Relaxed structures: P63/mmc Ru(10-10) on I4/m Nb5Te4(110)

9 cells of Ru(10-10) on 4 of Nb5Te4(110), with [1-216] along [1-13]; the film is strained by +4.4% and −0.5% in the plane and −1.0% along its normal. The learned potential PET-MAD placed the film on the substrate, for up to three pairs of terminations. DFT then relaxed up to 6 Å on each side of the interface, with the rest of the substrate held and the rest of the film rigid, and the same atoms of each slab alone.

The interface (Nb40Ru90Te32), relaxed in r2SCAN+rVV10:
162
Lattice="5.527 7.309 0 -9.2116 7.309 0 0 0 38.4" pbc="T T F"
Te -1.842 1.659 7.212
Te -7.369 8.968 7.212
Te -3.685 8.968 7.212
Te 0 8.968 7.212
Nb -5.529 6.927 7.909
Nb -1.844 6.927 7.909
Nb 1.84 6.927 7.909
Nb -3.687 14.236 7.909
Te -3.686 4.812 7.974
Te -0.001 4.812 7.974
Te -5.528 12.121 7.974
Te -1.843 12.121 7.974
Nb 0 2.356 9.332
Nb -5.527 9.665 9.332
Nb -1.843 9.665 9.332
Nb 1.842 9.665 9.332
Nb -7.369 7.412 9.853
Nb -3.685 7.412 9.853
Nb 0 7.412 9.853
Nb 3.685 7.412 9.853
Nb -5.526 5.101 10.188
Nb -1.841 5.101 10.188
Nb 1.843 5.101 10.188
Nb -3.683 12.41 10.188
Te -1.842 2.594 11.49
Te 1.842 2.594 11.49
Te -3.684 9.903 11.49
Te 0 9.903 11.49
Nb 0 0.502 11.995
Nb -5.527 7.811 11.995
Nb -1.842 7.811 11.995
Nb 1.842 7.811 11.995
Te -3.685 5.667 12.276
Te 0 5.667 12.276
Te 3.685 5.667 12.276
Te -1.842 12.976 12.276
Te 0 1.642 14.526
Te -5.527 8.95 14.526
Te -1.842 8.95 14.526
Te 1.842 8.95 14.526
Nb -7.369 6.807 14.807
Nb -3.685 6.807 14.807
Nb 0 6.807 14.807
Nb 3.685 6.807 14.807
Te -5.547 4.707 15.28
Te 1.864 4.719 15.26
Te -1.894 4.73 15.38
Te -3.66 12.066 15.422
Nb -1.761 2.182 16.612
Nb -3.613 9.525 16.56
Nb -0.067 9.536 16.612
Nb -7.428 9.551 16.59
Nb -5.494 7.272 16.944
Nb 1.779 7.23 17.044
Nb -1.794 7.251 17.025
Nb -3.7 14.579 17.035
Nb 0.055 4.708 17.366
Nb 3.613 5.001 17.443
Nb -3.877 5.043 17.488
Nb -1.7 12.303 17.492
Te -5.465 9.815 18.695
Te 1.853 9.806 18.666
Te -0.034 2.247 18.946
Te -1.836 9.726 18.858
Nb -7.055 7.602 19.224
Nb -3.753 7.644 19.203
Te -1.819 5.421 19.344
Te 1.643 5.397 19.373
Te -3.677 13.013 19.484
Nb 3.404 7.584 19.654
Nb 0.122 7.85 19.741
Te -5.474 5.278 19.769
Ru 1.613 9.781 21.327
Ru -5.067 7.424 21.418
Ru -0.998 10.668 21.373
Ru -1.116 1.867 21.463
Ru 2.956 5.08 21.518
Ru -2.377 6.758 21.455
Ru -7.715 8.327 21.456
Ru -3.688 11.452 21.533
Ru 0.23 5.837 21.555
Ru 4.964 6.704 22.143
Ru 0.913 3.399 22.216
Ru -1.844 4.239 22.172
Ru -4.422 4.994 22.218
Ru -7.154 5.853 22.192
Ru 2.299 7.486 22.163
Ru -0.373 8.287 22.246
Ru -3.056 9.091 22.179
Ru -5.706 9.891 22.205
Ru 0.125 1.387 23.742
Ru -2.523 2.197 23.666
Ru 1.609 5.463 23.704
Ru -3.73 7.062 23.706
Ru -6.438 7.878 23.731
Ru 0.354 10.297 23.672
Ru -2.305 11.127 23.691
Ru -4.957 11.963 23.714
Ru -1.09 6.26 23.754
Ru 2.201 3.003 24.445
Ru -0.47 3.826 24.433
Ru -3.125 4.621 24.445
Ru -5.799 5.442 24.421
Ru 3.636 7.079 24.432
Ru -4.374 9.489 24.435
Ru -2.901 13.559 24.442
Ru 0.963 7.889 24.473
Ru -1.733 8.688 24.475
Ru -1.187 1.788 26.001
Ru 2.912 5.043 26.027
Ru 0.253 5.843 26.023
Ru -2.424 6.652 26.03
Ru -5.077 7.465 26.019
Ru -7.734 8.286 26.016
Ru 1.674 9.91 26.01
Ru -0.976 10.722 26.018
Ru -3.633 11.531 26.022
Ru 0.864 3.411 26.759
Ru -1.797 4.223 26.759
Ru -4.458 5.035 26.759
Ru -7.119 5.847 26.759
Ru 4.958 6.659 26.759
Ru 2.297 7.471 26.759
Ru -0.364 8.283 26.759
Ru -3.025 9.095 26.759
Ru -5.686 9.908 26.759
Ru 0.146 1.381 28.344
Ru -2.515 2.194 28.344
Ru 1.579 5.442 28.344
Ru -1.082 6.254 28.344
Ru -3.743 7.066 28.344
Ru -6.404 7.878 28.344
Ru 0.351 10.315 28.344
Ru -2.31 11.127 28.344
Ru -4.971 11.939 28.344
Ru 2.197 3.009 29.095
Ru -0.464 3.821 29.095
Ru -3.125 4.633 29.095
Ru -5.786 5.445 29.095
Ru 3.63 7.069 29.095
Ru 0.969 7.881 29.095
Ru -1.692 8.694 29.095
Ru -4.353 9.506 29.095
Ru -2.92 13.566 29.095
Ru -1.181 1.79 30.614
Ru 2.913 5.038 30.614
Ru 0.252 5.85 30.614
Ru -2.409 6.662 30.614
Ru -5.07 7.474 30.614
Ru -7.731 8.287 30.614
Ru 1.685 9.911 30.614
Ru -0.976 10.723 30.614
Ru -3.637 11.535 30.614
Ru 0.865 3.411 31.247
Ru -1.796 4.223 31.247
Ru -4.457 5.035 31.247
Ru -7.118 5.847 31.247
Ru 4.959 6.659 31.247
Ru 2.298 7.471 31.247
Ru -0.363 8.284 31.247
Ru -3.024 9.096 31.247
Ru -5.685 9.908 31.247

The strained slab of P63/mmc Ru(10-10) alone (Ru90), relaxed in r2SCAN+rVV10:
90
Lattice="5.527 7.309 0 -9.2116 7.309 0 0 0 23.04" pbc="T T F"
Ru -1.185 1.796 6.659
Ru 2.909 5.044 6.659
Ru 0.248 5.856 6.659
Ru -2.413 6.668 6.659
Ru -5.074 7.48 6.659
Ru -7.735 8.292 6.659
Ru 1.681 9.917 6.659
Ru -0.98 10.729 6.659
Ru -3.641 11.541 6.659
Ru 0.863 3.42 7.305
Ru -1.798 4.232 7.305
Ru -4.459 5.045 7.305
Ru -7.12 5.857 7.305
Ru 4.957 6.669 7.305
Ru 2.296 7.481 7.305
Ru -0.365 8.293 7.305
Ru -3.026 9.105 7.305
Ru -5.687 9.917 7.305
Ru 0.146 1.39 8.824
Ru -2.515 2.202 8.824
Ru 1.579 5.451 8.824
Ru -1.082 6.263 8.824
Ru -3.743 7.075 8.824
Ru -6.405 7.887 8.824
Ru 0.351 10.323 8.824
Ru -2.31 11.135 8.824
Ru -4.972 11.947 8.824
Ru 2.193 3.014 9.567
Ru -0.468 3.826 9.567
Ru -3.129 4.638 9.567
Ru -5.79 5.45 9.567
Ru 3.626 7.074 9.567
Ru 0.965 7.887 9.567
Ru -1.696 8.699 9.567
Ru -4.357 9.511 9.567
Ru -2.925 13.571 9.567
Ru -1.184 1.796 11.155
Ru 2.91 5.044 11.155
Ru 0.249 5.856 11.155
Ru -2.413 6.668 11.155
Ru -5.074 7.481 11.155
Ru -7.735 8.293 11.155
Ru 1.681 9.917 11.155
Ru -0.98 10.729 11.155
Ru -3.641 11.541 11.155
Ru 0.862 3.419 11.881
Ru -1.799 4.231 11.881
Ru -4.46 5.044 11.881
Ru -7.121 5.856 11.881
Ru 4.956 6.668 11.881
Ru 2.295 7.48 11.881
Ru -0.366 8.292 11.881
Ru -3.027 9.104 11.881
Ru -5.688 9.916 11.881
Ru 0.145 1.39 13.466
Ru -2.516 2.202 13.466
Ru 1.577 5.451 13.466
Ru -1.084 6.263 13.466
Ru -3.745 7.075 13.466
Ru -6.406 7.887 13.466
Ru 0.349 10.323 13.466
Ru -2.312 11.135 13.466
Ru -4.973 11.947 13.466
Ru 2.195 3.017 14.217
Ru -0.466 3.829 14.217
Ru -3.127 4.641 14.217
Ru -5.788 5.454 14.217
Ru 3.628 7.078 14.217
Ru 0.967 7.89 14.217
Ru -1.694 8.702 14.217
Ru -4.355 9.514 14.217
Ru -2.922 13.575 14.217
Ru -1.183 1.798 15.737
Ru 2.911 5.047 15.737
Ru 0.25 5.859 15.737
Ru -2.411 6.671 15.737
Ru -5.072 7.483 15.737
Ru -7.733 8.295 15.737
Ru 1.683 9.919 15.737
Ru -0.978 10.732 15.737
Ru -3.639 11.544 15.737
Ru 0.863 3.42 16.369
Ru -1.798 4.232 16.369
Ru -4.459 5.044 16.369
Ru -7.12 5.856 16.369
Ru 4.957 6.668 16.369
Ru 2.296 7.48 16.369
Ru -0.365 8.292 16.369
Ru -3.026 9.104 16.369
Ru -5.687 9.916 16.369
